Relaxed surfaces of Rb2CdSiSe4 (I-42m)

Miller indices refer to the conventional cell with roughly a = 8.4 Å, c = 6.9 Å. A slab's termination, or an adsorbate's site, needn't be the most stable one. Unless it was free, the lattice is the bulk crystal's, which may come from another functional.

A (100) slab (3 Cd, 6 Rb, 12 Se and 3 Si atoms), relaxed in r2SCAN+rVV10:
24
Lattice="6.7987 0 0 0 8.205 0 0 0 26.6702" pbc="T T F"
Se 2.009 1.309 7.969
Se 4.79 6.896 7.969
Cd 0 0 9.141
Rb 0 4.103 9.148
Si 3.399 0 9.236
Rb 3.399 4.103 9.459
Se 4.855 1.277 10.515
Se 1.944 6.928 10.515
Se 1.416 2.828 12.044
Se 5.382 5.377 12.044
Rb 0 0 13.335
Rb 3.399 0 13.335
Si 0 4.103 13.335
Cd 3.399 4.103 13.335
Se 5.382 2.828 14.626
Se 1.416 5.377 14.626
Se 1.944 1.277 16.155
Se 4.855 6.928 16.155
Rb 3.399 4.103 17.211
Si 3.399 0 17.434
Cd 0 0 17.529
Rb 0 4.103 17.522
Se 4.79 1.309 18.701
Se 2.009 6.896 18.701

A (100) slab (5 Cd, 10 Rb, 20 Se and 5 Si atoms), relaxed in r2SCAN+rVV10 with the first 12 atoms held:
40
Lattice="6.7987 0 0 0 8.205 0 0 0 34.8752" pbc="T T F"
Se 5.376 2.82 14.618
Se 1.423 5.385 14.618
Se 1.976 1.283 16.155
Se 4.822 6.922 16.155
Cd 0 0 17.438
Si 3.399 0 17.438
Rb 0 4.103 17.438
Rb 3.399 4.103 17.438
Se 4.822 1.283 18.72
Se 1.976 6.922 18.72
Se 1.423 2.82 20.258
Se 5.376 5.385 20.258
Se 2.012 1.314 7.958
Se 4.786 6.891 7.958
Cd 0 0 9.116
Si 3.399 0 9.223
Rb 0 4.103 9.151
Rb 3.399 4.103 9.469
Se 4.858 1.274 10.5
Se 1.941 6.931 10.5
Se 1.418 2.829 12.047
Se 5.38 5.376 12.047
Rb 0 0 13.3
Rb 3.399 0 13.313
Si 0 4.103 13.337
Cd 3.399 4.103 13.355
Si 0 4.103 21.538
Cd 3.399 4.103 21.52
Rb 0 0 21.575
Rb 3.399 0 21.562
Se 5.38 2.829 22.829
Se 1.418 5.376 22.829
Se 1.941 1.274 24.375
Se 4.858 6.931 24.375
Rb 3.399 4.103 25.407
Si 3.399 0 25.652
Rb 0 4.103 25.724
Cd 0 0 25.759
Se 4.786 1.314 26.918
Se 2.012 6.891 26.918
